Relaxed structures from a DFT study of the gas-phase insertion SiH2Cl2 + SiF2 → SiH2ClSiClF2

They can include metastable forms and fragments. Learned potentials proposed many of the starting structures.

A free molecule (2 Cl, 2 F, 2 H and 2 Si atoms, singlet), relaxed in ωB97X-D3(BJ):
8
pbc="F F F"
F 2.26 -0.188 0.509
Si 0.875 -0.721 -0.062
F 0.545 -2.07 0.706
Cl 1.121 -1.153 -2.026
Si -0.805 0.853 0.244
H -1.051 1.099 1.683
H -0.449 2.113 -0.445
Cl -2.496 0.068 -0.61
